Relaxed structures: I4/mmm Ba3In2O6(001) on Fm-3m SrS(100)

1 cell of Ba3In2O6(001) on 1 of SrS(100), with [100] along [011]; the film is strained by +1.6% and +1.6% in the plane and −1.1% along its normal. The learned potential PET-MAD placed the film on the substrate, for up to three pairs of terminations. DFT then relaxed up to 6 Å on each side of the interface, with the rest of the substrate held and the rest of the film rigid, and the same atoms of each slab alone.

The interface (9 Ba, 6 In, 18 O, 6 S and 6 Sr atoms), relaxed in r2SCAN+rVV10:
45
Lattice="4.2603 0 0 0 4.2603 0 0 0 60.48" pbc="T T F"
S 0.004 0.003 6.545
Sr 2.134 2.133 6.59
Sr 0.005 0.004 9.532
S 2.133 2.134 9.548
S 0 0 12.554
Sr 2.13 2.13 12.554
Sr 0 0 15.567
S 2.13 2.13 15.567
Sr 2.127 2.129 18.565
S 4.257 4.26 18.586
S 2.123 2.129 21.545
Sr 4.253 4.259 21.654
O 4.25 0.001 24.15
Ba 2.125 2.124 24.571
In 4.253 4.256 26.216
O 4.253 2.127 26.605
O 2.122 4.256 26.606
Ba 2.122 2.126 28.406
O 4.253 2.126 30.185
O 2.119 4.256 30.187
In 4.25 4.256 30.561
Ba 2.12 2.126 32.289
O 4.25 4.256 32.634
O 2.12 2.126 34.813
Ba 4.25 4.256 35.158
In 2.12 2.126 36.886
O 4.25 2.127 37.261
O 2.123 4.256 37.261
Ba 4.251 4.256 39.051
O 4.25 2.126 40.843
O 2.123 4.256 40.841
In 2.12 2.126 41.217
Ba 4.25 4.256 42.945
O 2.12 2.126 43.289
O 4.25 4.256 45.469
Ba 2.12 2.126 45.814
In 4.25 4.256 47.542
O 4.253 2.125 47.917
O 2.12 4.258 47.917
Ba 2.12 2.126 49.713
O 4.25 2.127 51.507
O 2.121 4.255 51.507
In 4.252 4.259 51.888
Ba 2.123 2.123 53.601
O 4.244 0.002 53.937

The strained slab of I4/mmm Ba3In2O6(001) alone (9 Ba, 6 In and 18 O atoms), relaxed in r2SCAN+rVV10:
33
Lattice="4.2603 0 0 0 4.2603 0 0 0 43.2" pbc="T T F"
O 4.032 4.257 6.734
Ba 2.288 2.105 7.058
In 0.019 4.245 8.769
O 4.252 2.117 9.129
O 2.125 4.25 9.166
Ba 2.122 2.122 10.945
O 4.252 2.126 12.732
O 2.118 4.256 12.733
In 4.248 4.256 13.108
Ba 2.119 2.126 14.835
O 4.248 4.256 15.18
O 2.118 2.126 17.36
Ba 4.249 4.256 17.705
In 2.119 2.126 19.432
O 4.249 2.127 19.808
O 2.121 4.255 19.807
Ba 4.25 4.256 21.598
O 4.248 2.126 23.389
O 2.122 4.256 23.387
In 2.118 2.126 23.764
Ba 4.249 4.256 25.491
O 2.118 2.126 25.836
O 4.248 4.256 28.015
Ba 2.119 2.126 28.36
In 4.249 4.256 30.088
O 4.251 2.125 30.463
O 2.118 4.258 30.463
Ba 2.119 2.125 32.259
O 4.248 2.127 34.053
O 2.119 4.255 34.053
In 4.25 4.258 34.435
Ba 2.122 2.123 36.148
O 4.242 0.002 36.484
